Relaxed structures from a DFT study of interstitial H in amorphous In-Ga-Zn oxide (In:Ga:Zn = 1:1:4)

They can include metastable forms and reference structures, such as a clean host or a free molecule. Learned potentials proposed many of the starting structures, and made any amorphous part.

A periodic cell (Ga12HIn12O84Zn48, charge +1), relaxed in r2SCAN:
157
Lattice="12.5053 0 0 0 12.5053 0 0 0 12.5053" pbc="T T T"
O 0.56 7.864 0.029
O 1.238 1.815 0.236
Zn 11.208 7.309 0.358
Ga 3.708 5.12 0.622
In 7.863 5.416 0.627
O 9.979 5.675 0.553
Zn 3.48 8.461 0.559
O 5.253 11.013 0.602
O 5.414 8.018 0.796
O 10.548 12.155 0.759
Zn 6.595 9.635 0.852
O 1.803 5.211 1.013
O 6.01 2.695 1.145
Ga 7.514 1.647 1.213
O 0.547 11.118 1.235
In 10.874 1.758 1.257
Zn 1.242 3.39 1.399
Zn 0.872 9.252 1.368
Zn 1.461 0.33 1.574
O 8.996 2.634 1.678
O 3.289 0.699 2.033
O 11.844 3.513 2.136
O 2.387 8.246 2.151
In 5.077 12.22 2.198
Zn 10.741 5.076 2.291
Zn 1.214 6.579 2.278
O 11.756 6.773 2.283
O 4.288 5.222 2.424
Zn 5.904 4.073 2.508
O 7.07 5.865 2.452
Zn 5.462 6.982 2.501
O 7.032 0.54 2.674
O 12.341 0.87 2.703
O 7.043 9.554 2.671
In 11.499 11.428 2.808
O 12.086 9.345 3.262
O 1.912 3.232 3.363
Zn 8.837 3.197 3.595
Ga 11.048 7.819 3.633
O 9.587 11.161 3.611
Zn 2.964 1.609 3.744
O 9.223 8.001 3.65
Ga 8.499 9.698 3.739
O 9.608 4.955 3.883
Zn 8.656 0.282 4.037
In 12.406 2.726 3.99
O 6.947 3.361 3.967
Zn 3.07 4.734 3.984
Zn 8.188 6.298 3.993
Zn 2.937 8.082 4.018
O 9.974 1.726 4.139
O 4.894 7.893 4.141
Zn 5.77 9.622 4.135
O 5.074 11.41 4.113
Zn 6.223 1.554 4.226
O 1.821 6.36 4.224
O 4.529 2.266 4.666
O 2.363 0.201 4.975
Zn 0.564 9.629 4.971
O 11.345 6.846 5.168
O 2.518 9.553 5.237
Zn 3.519 11.206 5.179
O 7.432 10.008 5.303
O 12.186 11.351 5.259
Zn 5.928 4.127 5.452
O 12.222 4.385 5.462
O 6.949 5.865 5.509
O 7.396 0.717 5.568
O 4.194 5.176 5.588
Ga 0.548 6.181 5.587
O 12.387 1.732 5.824
Zn 10.277 4.959 5.751
Ga 0.825 0.155 5.936
Zn 5.164 6.942 5.855
Zn 10.434 1.714 6.021
O 0.594 8.178 6.341
O 9.926 9.287 6.389
Zn 4.215 2.08 6.516
Zn 10.669 11.086 6.523
In 6.5 11.689 6.615
O 9.463 3.291 6.771
Ga 8.196 9.151 6.834
O 2.4 2.979 6.899
Zn 11.167 7.922 6.869
O 4.67 10.723 6.917
Zn 0.436 3.357 7.029
O 9.756 0.257 7.088
O 6.073 3.023 7.08
Zn 3.04 4.784 7.1
O 9.49 6.236 7.127
Ga 7.667 6.181 7.181
O 6.905 7.883 7.199
O 1.224 5.662 7.309
In 2.313 8.783 7.31
In 7.893 1.87 7.422
O 4.174 7.793 7.433
O 1.355 0.054 7.702
O 7.365 10.31 7.983
O 4.05 0.95 8.053
Zn 3.345 11.702 8.056
O 11.366 10.844 8.346
Zn 2.2 1.693 8.351
In 5.528 9.205 8.374
O 6.832 0.34 8.48
Zn 10.229 3.529 8.602
O 12.037 2.89 8.676
Zn 5.618 3.949 8.728
O 6.879 5.499 8.712
O 11.705 7.498 8.786
O 2.325 10.276 8.765
O 3.879 4.865 8.913
Ga 0.694 6.407 8.951
Zn 9.944 6.693 9.026
In 10.354 0.219 9.117
Zn 0.582 11.419 9.11
Zn 3.736 6.761 9.186
O 9.101 1.988 9.268
O 2.037 7.668 9.295
O 9.028 8.36 9.435
H 6.087 6.793 9.452
Zn 5.283 0.95 9.577
Zn 7.444 11.255 9.719
O 9.903 4.995 9.852
O 5.466 7.431 9.922
In 10.839 9.475 9.872
O 5.558 10.565 9.997
O 2.102 2.327 10.116
O 6.062 2.679 10.155
Zn 7.958 5.199 10.218
Zn 2.698 4.161 10.303
O 9.324 11.327 10.264
O 12.075 0.285 10.379
O 1.021 5.25 10.358
Zn 1.79 9.244 10.523
In 0.117 2.289 10.655
O 0.128 10.203 10.728
Zn 7.942 2.115 10.797
O 4.12 0.319 11.048
Ga 8.55 8.446 11.261
Ga 4.465 11.054 11.436
O 7.551 6.895 11.569
O 8.121 3.939 11.662
Zn 10.169 4.296 11.676
O 3.163 9.773 11.723
Zn 2.987 1.637 11.85
Ga 5.547 6.942 11.78
O 10.303 8.576 11.798
O 11.066 2.688 11.895
Zn 5.565 3.318 11.882
Zn 1.479 6.365 11.858
O 3.578 3.605 12.024
O 3.537 6.655 11.954
O 7.819 9.965 11.963
Zn 12.055 11.569 12.026
O 7.825 0.749 12.153
Zn 8.946 11.623 12.198
O 5.695 5.238 12.491

A periodic cell (Ga12HIn12O84Zn48, charge +1), relaxed in HSE06:
157
Lattice="12.5053 0 0 0 12.5053 0 0 0 12.5053" pbc="T T T"
O 0.541 7.825 0.084
O 1.244 1.802 0.245
Zn 11.184 7.305 0.384
Zn 3.481 8.466 0.546
Ga 3.704 5.122 0.613
In 7.858 5.434 0.621
O 9.965 5.668 0.572
O 5.261 11.023 0.59
O 5.409 8.02 0.787
O 10.552 12.165 0.751
Zn 6.59 9.636 0.856
O 1.807 5.204 1.01
O 6.023 2.703 1.138
Ga 7.512 1.644 1.216
O 0.534 11.12 1.228
In 10.879 1.76 1.262
Zn 1.234 3.386 1.402
Zn 0.867 9.259 1.365
Zn 1.454 0.33 1.583
O 9.005 2.6 1.688
O 3.284 0.673 2.059
O 2.389 8.264 2.14
O 11.842 3.503 2.162
Zn 1.203 6.598 2.247
In 5.065 12.21 2.187
Zn 10.741 5.072 2.308
O 11.741 6.772 2.308
O 4.289 5.219 2.409
O 7.076 5.862 2.442
Zn 5.909 4.074 2.498
Zn 5.464 6.975 2.487
O 7.003 0.54 2.669
O 12.319 0.86 2.707
O 7.058 9.517 2.667
In 11.475 11.425 2.763
O 12.069 9.36 3.269
O 1.913 3.219 3.368
Zn 8.835 3.187 3.598
Ga 11.049 7.825 3.649
O 9.579 11.151 3.573
O 9.229 7.997 3.672
Ga 8.503 9.687 3.734
Zn 2.975 1.602 3.758
O 9.602 4.945 3.896
Zn 8.64 0.263 4.03
In 12.426 2.725 3.995
O 6.941 3.364 3.966
Zn 3.065 4.744 3.966
Zn 8.186 6.288 3.991
Zn 2.938 8.083 4
O 4.893 7.882 4.132
Zn 5.787 9.607 4.126
O 5.051 11.37 4.067
Zn 6.234 1.556 4.234
O 9.942 1.704 4.154
O 1.816 6.362 4.208
O 4.536 2.246 4.681
O 2.364 0.204 5.004
Zn 0.566 9.647 4.97
Zn 3.515 11.201 5.148
O 11.356 6.854 5.18
O 2.522 9.547 5.228
O 7.44 10.012 5.297
O 12.195 11.352 5.302
Zn 5.936 4.122 5.463
O 12.226 4.387 5.459
O 6.948 5.868 5.523
O 7.386 0.699 5.582
O 4.191 5.163 5.583
Ga 0.553 6.183 5.574
O 12.383 1.736 5.814
Zn 10.28 4.953 5.757
Zn 5.158 6.925 5.838
Ga 0.823 0.164 5.95
Zn 10.429 1.703 6.02
O 0.608 8.189 6.335
O 9.927 9.286 6.399
Zn 4.209 2.09 6.528
Zn 10.676 11.082 6.542
In 6.506 11.689 6.636
O 9.452 3.269 6.785
Ga 8.197 9.157 6.822
O 2.393 2.981 6.916
Zn 11.188 7.938 6.869
O 4.685 10.732 6.911
Zn 0.43 3.358 7.025
O 9.76 0.252 7.104
O 6.087 3.019 7.09
Zn 3.034 4.783 7.098
O 9.487 6.218 7.132
Ga 7.669 6.187 7.189
O 6.924 7.889 7.208
O 1.234 5.685 7.293
In 2.327 8.78 7.286
In 7.895 1.862 7.426
O 4.188 7.809 7.424
O 1.345 0.072 7.716
O 7.365 10.305 7.976
Zn 3.341 11.708 8.027
O 4.047 0.953 8.062
Zn 2.208 1.697 8.366
In 5.537 9.205 8.36
O 11.342 10.829 8.373
O 6.836 0.337 8.48
Zn 10.217 3.517 8.613
O 12.038 2.924 8.685
Zn 5.629 3.958 8.731
O 6.884 5.508 8.718
O 2.31 10.28 8.717
O 11.72 7.502 8.784
O 3.88 4.869 8.906
Ga 0.716 6.427 8.934
Zn 9.97 6.683 9.013
In 10.325 0.196 9.126
Zn 0.56 11.42 9.092
Zn 3.751 6.766 9.17
O 9.098 1.971 9.275
O 2.058 7.684 9.272
H 6.091 6.798 9.455
O 9.058 8.348 9.458
Zn 5.283 0.963 9.576
Zn 7.437 11.243 9.718
O 9.892 4.995 9.859
O 5.472 7.431 9.922
In 10.854 9.456 9.889
O 5.551 10.548 9.987
O 2.074 2.339 10.127
O 6.065 2.686 10.157
Zn 7.96 5.221 10.231
Zn 2.692 4.167 10.296
O 1.039 5.282 10.341
O 9.311 11.32 10.274
O 12.046 0.291 10.368
Zn 1.825 9.284 10.473
In 0.095 2.28 10.639
O 0.138 10.2 10.721
Zn 7.937 2.122 10.803
O 4.118 0.318 11.044
Ga 8.563 8.452 11.268
Ga 4.473 11.059 11.428
O 7.557 6.906 11.575
O 8.115 3.95 11.674
Zn 10.157 4.294 11.684
O 3.167 9.786 11.714
Zn 2.978 1.646 11.837
Ga 5.545 6.949 11.777
O 10.309 8.588 11.815
O 11.107 2.716 11.924
Zn 5.571 3.335 11.884
Zn 1.482 6.368 11.859
O 3.586 3.614 12.013
O 3.538 6.658 11.956
O 7.822 9.956 11.975
Zn 12.057 11.573 12.014
O 7.822 0.754 12.159
Zn 8.936 11.626 12.202
O 5.699 5.254 12.486

A periodic cell (Ga12In12O84Zn48), relaxed in r2SCAN:
156
Lattice="12.5053 0 0 0 12.5053 0 0 0 12.5053" pbc="T T T"
O 0.534 7.829 0.071
O 1.232 1.821 0.249
Zn 11.181 7.303 0.37
Ga 3.711 5.145 0.626
In 7.827 5.451 0.598
O 9.955 5.677 0.564
Zn 3.507 8.472 0.556
O 5.29 11.023 0.607
O 5.437 8.02 0.801
O 10.56 12.147 0.757
Zn 6.618 9.626 0.858
O 1.797 5.202 1.034
O 6.043 2.744 1.128
Ga 7.517 1.657 1.209
In 10.888 1.749 1.248
O 0.555 11.119 1.234
Zn 0.905 9.263 1.325
Zn 1.241 3.394 1.413
Zn 1.473 0.33 1.571
O 9.014 2.614 1.687
O 3.299 0.676 2.044
O 11.84 3.504 2.144
O 2.397 8.262 2.151
In 5.089 12.197 2.222
Zn 10.733 5.067 2.287
Zn 1.208 6.602 2.259
O 11.745 6.763 2.292
O 4.302 5.211 2.425
O 7.076 5.861 2.449
Zn 5.92 4.072 2.529
Zn 5.462 6.974 2.483
O 7.034 0.551 2.672
O 12.35 0.86 2.706
O 7.068 9.595 2.683
In 11.516 11.418 2.815
O 12.097 9.347 3.28
O 1.914 3.214 3.373
Zn 8.849 3.191 3.598
Ga 11.06 7.821 3.638
O 9.605 11.163 3.626
Zn 2.962 1.587 3.749
O 9.234 8.002 3.654
Ga 8.515 9.699 3.769
O 9.615 4.95 3.889
Zn 8.671 0.285 4.043
In 12.403 2.713 3.996
O 6.96 3.344 3.98
Zn 3.073 4.725 3.976
Zn 8.198 6.298 3.986
Zn 2.957 8.078 4.01
O 4.915 7.881 4.131
O 5.09 11.392 4.132
O 9.994 1.727 4.154
O 1.837 6.357 4.211
Zn 5.794 9.605 4.155
Zn 6.235 1.536 4.252
O 4.53 2.236 4.655
O 2.388 0.188 5.003
Zn 0.592 9.62 4.985
O 11.379 6.847 5.164
O 2.546 9.545 5.233
Zn 3.555 11.2 5.236
O 7.456 9.976 5.338
O 12.215 11.342 5.277
Zn 5.939 4.121 5.463
O 12.24 4.378 5.46
O 6.964 5.864 5.493
O 7.413 0.683 5.573
O 4.205 5.158 5.575
Ga 0.577 6.177 5.584
Zn 10.307 4.959 5.747
O 12.406 1.724 5.831
Zn 5.193 6.928 5.851
Ga 0.848 0.148 5.963
Zn 10.454 1.713 6.041
O 0.637 8.162 6.35
O 9.959 9.284 6.395
Zn 4.214 2.04 6.511
Zn 10.697 11.081 6.537
In 6.527 11.65 6.646
O 9.468 3.286 6.766
O 2.418 2.965 6.918
Zn 11.201 7.914 6.868
Ga 8.238 9.125 6.883
O 4.702 10.684 6.934
O 6.04 2.957 7.044
Zn 0.456 3.353 7.04
O 9.783 0.247 7.094
Zn 3.068 4.774 7.104
O 9.547 6.246 7.104
Ga 7.712 6.137 7.169
O 6.98 7.841 7.247
O 1.24 5.637 7.305
In 2.387 8.753 7.301
In 7.894 1.88 7.415
O 4.236 7.768 7.397
O 1.355 0.061 7.73
O 7.394 10.284 8.028
O 4.063 0.923 8.071
Zn 3.44 11.653 8.128
Zn 2.23 1.672 8.373
O 11.386 10.844 8.365
O 6.857 0.346 8.469
In 5.613 9.114 8.497
Zn 10.207 3.553 8.609
O 7.043 5.224 8.581
O 12.017 2.893 8.669
Zn 5.629 3.902 8.712
O 2.336 10.262 8.749
O 11.747 7.502 8.793
O 3.906 4.853 8.909
Ga 0.747 6.415 8.945
Zn 9.981 6.688 9.01
In 10.367 0.224 9.124
Zn 0.608 11.415 9.117
Zn 3.885 6.759 9.187
O 9.108 1.99 9.267
O 2.105 7.646 9.274
O 9.086 8.372 9.414
Zn 5.296 0.909 9.601
Zn 7.451 11.294 9.734
O 9.916 5.015 9.864
In 10.901 9.454 9.88
O 5.295 7.71 10.044
O 5.525 10.724 9.959
O 2.097 2.35 10.122
O 6.05 2.648 10.163
Zn 7.934 5.3 10.207
Zn 2.715 4.181 10.299
O 9.334 11.341 10.271
O 12.087 0.29 10.394
O 1.028 5.25 10.357
Zn 1.877 9.236 10.481
In 0.109 2.308 10.643
O 0.185 10.19 10.734
Zn 7.936 2.143 10.786
O 4.102 0.347 11.085
Ga 8.565 8.47 11.226
O 7.576 6.917 11.527
Ga 4.47 11.082 11.458
O 8.097 3.973 11.637
Zn 10.136 4.299 11.675
Ga 5.536 7.019 11.703
O 10.309 8.595 11.806
O 3.134 9.837 11.778
Zn 2.983 1.672 11.863
O 11.066 2.704 11.896
Zn 5.579 3.37 11.865
Zn 1.483 6.364 11.862
O 7.812 9.974 11.941
O 3.586 3.628 12.027
O 3.486 6.679 12.021
Zn 12.076 11.565 12.021
O 7.841 0.767 12.148
Zn 8.952 11.634 12.194
O 5.682 5.303 12.441

A periodic cell (Ga12HIn12O84Zn48, net moment 1 μB), relaxed in r2SCAN:
157
Lattice="12.5053 0 0 0 12.5053 0 0 0 12.5053" pbc="T T T"
O 1.265 1.837 0.211
Zn 11.185 7.344 0.314
O 9.982 5.707 0.505
Zn 3.517 8.489 0.51
Ga 3.709 5.16 0.587
In 7.866 5.482 0.561
O 5.309 11.056 0.568
O 10.543 12.168 0.724
O 5.451 8.056 0.758
Zn 6.643 9.656 0.807
O 1.803 5.224 0.986
O 6.026 2.746 1.089
Ga 7.506 1.67 1.167
In 10.88 1.772 1.207
O 0.548 11.142 1.184
Zn 0.904 9.286 1.272
Zn 1.248 3.41 1.358
Zn 1.479 0.347 1.52
O 9.002 2.641 1.631
O 3.29 0.619 2.078
O 11.85 3.53 2.091
O 2.4 8.284 2.097
Zn 10.755 5.099 2.231
Zn 1.222 6.621 2.223
O 11.762 6.795 2.232
In 5.097 12.177 2.227
O 4.305 5.226 2.386
O 7.093 5.877 2.404
Zn 5.47 6.98 2.426
Zn 5.932 4.088 2.479
O 7.036 0.56 2.632
O 7.079 9.654 2.638
O 12.355 0.887 2.651
In 11.527 11.444 2.785
O 12.121 9.371 3.232
O 1.936 3.217 3.319
Zn 8.848 3.21 3.55
Ga 11.085 7.849 3.587
O 9.254 8.013 3.589
O 9.617 11.171 3.595
Zn 2.962 1.582 3.744
Ga 8.533 9.707 3.73
O 9.638 4.964 3.836
In 12.422 2.749 3.936
O 6.959 3.353 3.939
Zn 3.078 4.732 3.924
Zn 8.219 6.31 3.929
Zn 8.671 0.294 3.978
Zn 2.972 8.117 3.955
O 9.983 1.734 4.079
O 4.928 7.888 4.076
Zn 5.809 9.606 4.129
Zn 6.239 1.543 4.218
O 1.867 6.383 4.159
O 5.119 11.4 4.153
O 4.538 2.233 4.639
Zn 0.622 9.647 4.939
O 2.435 0.244 5.103
O 11.429 6.874 5.1
O 2.581 9.582 5.185
O 12.235 11.368 5.208
O 7.485 9.944 5.313
Zn 3.591 11.244 5.303
Zn 5.917 4.084 5.434
O 12.29 4.402 5.419
O 6.957 5.865 5.412
O 7.429 0.691 5.532
O 4.201 5.139 5.526
Ga 0.619 6.202 5.542
O 12.386 1.759 5.744
Zn 10.369 4.964 5.681
Zn 5.176 6.891 5.775
Ga 0.828 0.183 5.952
Zn 10.438 1.714 5.968
O 0.675 8.201 6.314
O 9.999 9.286 6.325
Zn 4.172 1.96 6.486
Zn 10.73 11.087 6.485
In 6.581 11.627 6.58
O 9.462 3.291 6.693
Zn 11.245 7.926 6.822
O 2.425 2.933 6.929
Ga 8.3 9.114 6.866
O 4.786 10.61 6.899
O 9.797 0.243 7.034
O 5.986 2.917 7.022
Zn 0.466 3.318 7.004
Ga 7.793 6.108 7.041
O 9.624 6.264 7.023
Zn 3.066 4.743 7.053
O 7.074 7.801 7.238
O 1.286 5.679 7.255
O 4.262 7.749 7.337
In 2.434 8.81 7.251
In 7.878 1.903 7.375
O 1.031 0.221 7.753
O 4.036 0.821 8.05
O 7.425 10.267 8.005
O 11.376 10.819 8.324
O 6.851 0.337 8.425
Zn 2.235 1.562 8.355
O 7.257 5.019 8.374
In 5.688 9.035 8.411
Zn 3.868 11.466 8.449
Zn 10.167 3.59 8.543
O 11.993 3.001 8.639
Zn 5.65 3.942 8.67
O 2.346 10.343 8.683
O 3.922 4.876 8.844
O 11.761 7.508 8.758
Ga 0.778 6.448 8.887
Zn 9.995 6.687 8.955
In 10.39 0.225 9.056
Zn 0.612 11.413 9.068
O 9.111 1.995 9.208
Zn 3.877 6.777 9.15
O 2.127 7.7 9.216
O 9.108 8.375 9.366
Zn 5.302 0.992 9.547
Zn 7.444 11.313 9.681
O 9.834 5.036 9.826
In 10.914 9.459 9.85
O 5.37 10.761 9.816
O 5.312 7.718 10.001
O 2.095 2.366 10.067
O 6.083 2.663 10.124
Zn 7.847 5.264 10.145
Zn 2.723 4.192 10.227
O 9.335 11.366 10.219
H 6.026 5.173 10.311
O 1.067 5.293 10.303
O 12.055 0.317 10.381
Zn 1.888 9.279 10.424
In 0.099 2.329 10.568
Zn 7.971 2.148 10.747
O 0.194 10.216 10.691
O 4.12 0.382 11.045
Ga 8.553 8.496 11.162
Ga 4.457 11.119 11.445
O 7.582 6.94 11.494
O 8.093 3.978 11.619
Zn 10.14 4.321 11.614
Ga 5.552 7.031 11.673
O 3.132 9.866 11.745
Zn 2.986 1.712 11.795
Zn 5.609 3.41 11.828
Zn 1.495 6.396 11.818
O 10.278 8.66 11.793
O 7.731 10.013 11.792
O 11.092 2.746 11.865
O 3.612 3.662 11.959
O 3.51 6.698 11.975
Zn 12.069 11.596 11.982
O 7.831 0.779 12.104
Zn 8.959 11.662 12.128
O 5.695 5.335 12.489
O 0.534 7.866 12.501

A periodic cell (Ga12HIn12O84Zn48, net moment 1 μB), relaxed in HSE06:
157
Lattice="12.5053 0 0 0 12.5053 0 0 0 12.5053" pbc="T T T"
O 0.527 7.828 0.055
O 1.27 1.818 0.23
Zn 11.17 7.34 0.34
In 7.876 5.497 0.549
O 9.98 5.7 0.518
Zn 3.513 8.493 0.495
Ga 3.694 5.159 0.576
O 5.308 11.063 0.561
O 5.443 8.054 0.744
O 10.551 12.175 0.712
Zn 6.63 9.655 0.809
O 1.8 5.215 0.982
O 6.046 2.749 1.08
Ga 7.513 1.663 1.17
In 10.894 1.771 1.199
O 0.541 11.14 1.179
Zn 0.899 9.289 1.281
Zn 1.241 3.401 1.363
Zn 1.476 0.342 1.54
O 9.018 2.602 1.641
O 3.288 0.606 2.104
O 11.847 3.519 2.111
O 2.405 8.299 2.088
Zn 10.757 5.094 2.248
Zn 1.209 6.639 2.192
In 5.085 12.175 2.213
O 11.746 6.794 2.263
O 4.309 5.221 2.36
O 7.101 5.873 2.384
Zn 5.475 6.977 2.409
Zn 5.94 4.089 2.464
O 7.013 0.556 2.624
O 7.089 9.606 2.632
O 12.331 0.874 2.653
In 11.504 11.44 2.737
O 12.103 9.383 3.239
O 1.933 3.205 3.327
O 9.61 11.163 3.546
Zn 8.851 3.199 3.552
Ga 11.082 7.854 3.61
O 9.255 8.007 3.614
Ga 8.538 9.699 3.712
Zn 2.975 1.579 3.767
O 9.63 4.955 3.844
In 12.43 2.741 3.936
O 6.955 3.353 3.928
Zn 3.071 4.743 3.902
Zn 8.209 6.294 3.933
Zn 2.977 8.116 3.941
Zn 8.668 0.28 3.974
O 9.963 1.72 4.102
O 1.857 6.384 4.142
O 4.931 7.879 4.063
Zn 5.822 9.598 4.118
O 5.099 11.372 4.106
Zn 6.255 1.541 4.222
O 4.553 2.212 4.663
Zn 0.63 9.668 4.933
O 2.431 0.24 5.119
O 11.432 6.883 5.124
O 2.588 9.578 5.173
O 12.244 11.37 5.243
O 7.5 9.967 5.295
Zn 3.593 11.241 5.276
Zn 5.921 4.075 5.434
O 12.284 4.403 5.409
O 6.955 5.853 5.432
O 7.428 0.673 5.54
O 4.196 5.128 5.511
Ga 0.618 6.198 5.526
O 12.387 1.763 5.734
Zn 10.362 4.966 5.686
Zn 5.172 6.877 5.757
Ga 0.828 0.191 5.964
Zn 10.439 1.709 5.977
O 0.695 8.212 6.304
O 10.006 9.289 6.33
Zn 4.185 1.974 6.51
Zn 10.743 11.086 6.504
In 6.596 11.622 6.589
O 9.443 3.272 6.712
Zn 11.279 7.958 6.825
Ga 8.302 9.123 6.832
O 2.427 2.933 6.94
O 4.808 10.62 6.882
O 6.024 2.928 7.032
Zn 0.47 3.32 6.991
Zn 3.063 4.744 7.047
O 9.591 6.233 7.031
O 9.805 0.238 7.051
Ga 7.765 6.112 7.07
O 1.288 5.69 7.234
O 7.078 7.824 7.203
In 2.449 8.812 7.228
O 4.273 7.765 7.32
In 7.888 1.882 7.379
O 1.014 0.242 7.764
O 7.434 10.258 7.994
O 4.038 0.825 8.064
O 11.359 10.8 8.35
O 6.854 0.331 8.413
Zn 2.241 1.563 8.362
In 5.705 9.03 8.392
Zn 3.892 11.462 8.433
O 7.133 5.178 8.468
O 12.004 3.016 8.633
Zn 10.169 3.568 8.55
O 2.347 10.354 8.636
Zn 5.652 3.949 8.674
O 11.779 7.513 8.747
O 3.911 4.878 8.836
Ga 0.803 6.465 8.865
Zn 10.021 6.676 8.929
Zn 0.598 11.408 9.047
In 10.364 0.195 9.067
Zn 3.902 6.78 9.126
O 9.112 1.975 9.215
O 2.147 7.714 9.186
O 9.136 8.357 9.393
Zn 5.309 1 9.551
Zn 7.439 11.309 9.666
O 9.869 5.031 9.819
O 5.373 10.761 9.805
In 10.935 9.429 9.861
O 5.307 7.75 9.995
O 2.068 2.369 10.077
O 6.091 2.67 10.123
Zn 2.714 4.191 10.219
Zn 7.894 5.312 10.166
O 9.315 11.36 10.225
O 1.082 5.323 10.283
O 12.027 0.315 10.372
Zn 1.927 9.312 10.374
In 0.076 2.314 10.537
H 5.785 5.16 10.571
O 0.207 10.204 10.681
Zn 7.972 2.165 10.754
O 4.123 0.385 11.049
Ga 8.572 8.503 11.174
Ga 4.466 11.126 11.436
O 7.584 6.953 11.5
O 8.105 3.998 11.621
Zn 10.147 4.322 11.614
Ga 5.551 7.051 11.658
O 3.144 9.873 11.727
Zn 2.967 1.711 11.785
Zn 5.596 3.388 11.831
Zn 1.495 6.396 11.813
O 10.293 8.666 11.806
O 7.746 10.001 11.818
O 11.136 2.768 11.882
O 3.611 3.664 11.956
O 3.511 6.697 11.975
Zn 12.076 11.592 11.968
O 7.833 0.786 12.106
Zn 8.951 11.665 12.13
O 5.704 5.345 12.468

A periodic cell (Ga12HIn12O84Zn48, charge -1), relaxed in r2SCAN:
157
Lattice="12.5053 0 0 0 12.5053 0 0 0 12.5053" pbc="T T T"
O 5.715 5.314 0.101
O 1.203 1.88 0.239
Zn 11.193 7.31 0.347
Zn 3.671 8.383 0.427
O 9.971 5.691 0.53
Ga 3.73 5.157 0.603
In 7.855 5.547 0.565
O 5.542 7.96 0.635
O 5.286 11.003 0.591
Zn 1.23 9.445 0.673
O 10.511 12.152 0.729
Zn 6.638 9.597 0.835
O 1.803 5.244 0.995
O 5.955 2.702 1.137
O 0.547 11.156 1.107
Ga 7.468 1.682 1.201
In 10.844 1.766 1.228
Zn 1.206 3.453 1.396
Zn 1.432 0.372 1.528
O 8.973 2.632 1.668
O 2.422 8.364 1.95
O 3.246 0.633 2.067
O 11.806 3.519 2.11
Zn 1.188 6.781 2.091
O 11.724 6.818 2.236
In 5.07 12.207 2.202
Zn 10.731 5.105 2.276
O 4.285 5.232 2.406
O 7.112 5.879 2.442
Zn 5.503 6.994 2.37
Zn 5.928 4.109 2.473
O 7.025 0.547 2.653
O 12.3 0.825 2.656
O 7.082 9.565 2.658
In 11.474 11.36 2.687
O 1.874 3.195 3.337
O 12.033 9.406 3.345
Zn 8.82 3.215 3.586
Ga 11.054 7.868 3.603
O 9.589 11.159 3.6
O 9.232 8.019 3.658
Zn 2.929 1.575 3.754
Zn 2.946 8.183 3.819
Ga 8.482 9.704 3.844
Zn 2.993 4.766 3.857
O 9.603 4.971 3.868
Zn 8.687 0.298 3.989
In 12.346 2.688 3.951
O 6.93 3.362 3.961
Zn 8.197 6.346 3.982
O 4.886 7.897 4.001
O 10.002 1.759 4.097
O 1.825 6.438 4.075
Zn 5.8 9.617 4.144
O 5.059 11.397 4.092
Zn 6.231 1.527 4.242
O 4.517 2.196 4.633
Zn 0.624 9.657 4.943
O 11.417 6.852 5.091
O 2.591 9.579 5.149
O 2.435 0.256 5.168
O 7.395 9.952 5.339
Zn 3.605 11.251 5.31
Zn 5.838 4.087 5.411
O 12.274 4.384 5.391
O 12.257 11.334 5.359
O 7.466 0.737 5.548
O 4.132 5.13 5.464
O 6.898 5.925 5.457
Ga 0.615 6.184 5.475
Zn 10.358 4.931 5.696
Zn 5.095 6.872 5.671
O 12.352 1.732 5.777
Ga 0.824 0.179 6.019
Zn 10.391 1.632 6.009
O 0.675 8.185 6.305
Zn 4.116 1.917 6.478
O 9.941 9.236 6.5
Zn 10.764 10.997 6.581
In 6.742 11.562 6.567
O 9.466 3.253 6.679
Zn 11.261 7.891 6.783
O 2.373 2.91 6.923
O 4.842 10.635 6.898
O 5.856 2.938 7.005
Zn 0.423 3.31 6.994
Zn 3.049 4.702 7.01
O 9.626 6.243 7.042
O 9.826 0.141 7.062
Ga 7.774 6.043 7.079
O 1.28 5.658 7.192
In 2.462 8.774 7.18
O 4.299 7.729 7.272
In 7.767 2.026 7.396
O 7.178 7.713 7.586
Ga 8.549 8.941 7.6
O 0.999 0.246 7.823
O 3.975 0.85 8.096
O 7.414 10.264 8.139
O 7.415 4.734 8.277
O 6.781 0.383 8.361
Zn 2.197 1.601 8.397
In 5.645 9.074 8.37
Zn 3.891 11.491 8.413
O 11.377 10.746 8.466
O 11.963 3.041 8.65
Zn 10.112 3.575 8.553
O 2.376 10.328 8.608
Zn 5.641 3.993 8.685
O 3.889 4.884 8.789
Ga 0.843 6.391 8.842
O 11.808 7.442 8.77
Zn 10.061 6.58 8.954
In 10.326 0.193 9.088
Zn 3.961 6.768 9.125
O 2.165 7.671 9.144
Zn 0.624 11.424 9.107
O 9.059 1.991 9.197
O 9.245 8.398 9.339
Zn 5.235 1.029 9.582
Zn 7.314 11.461 9.712
O 9.79 5.003 9.869
In 11.207 9.259 9.905
O 5.312 10.866 9.857
O 2.061 2.378 10.115
O 6.047 2.686 10.136
Zn 7.728 5.233 10.121
O 5.103 7.99 10.067
Zn 2.774 4.178 10.228
H 5.956 5.59 10.19
O 9.16 11.494 10.248
O 1.083 5.243 10.258
Zn 2.078 9.267 10.294
O 12.021 0.327 10.385
In 0.058 2.362 10.574
Zn 7.94 2.147 10.754
O 0.365 10.214 10.761
O 4.075 0.416 11.132
Ga 8.606 8.549 11.163
Ga 5.624 6.873 11.479
O 7.656 6.982 11.451
Ga 4.411 11.151 11.492
Zn 10.055 4.284 11.649
O 8.025 3.977 11.653
O 10.354 8.613 11.742
Zn 1.528 6.328 11.772
O 3.041 9.881 11.836
Zn 2.951 1.755 11.868
O 11.026 2.71 11.868
Zn 5.65 3.441 11.864
O 3.524 6.626 11.907
O 7.794 9.998 11.889
O 3.625 3.666 11.968
Zn 12.051 11.672 11.963
O 7.775 0.801 12.135
Zn 8.901 11.685 12.159
O 0.541 7.785 12.447
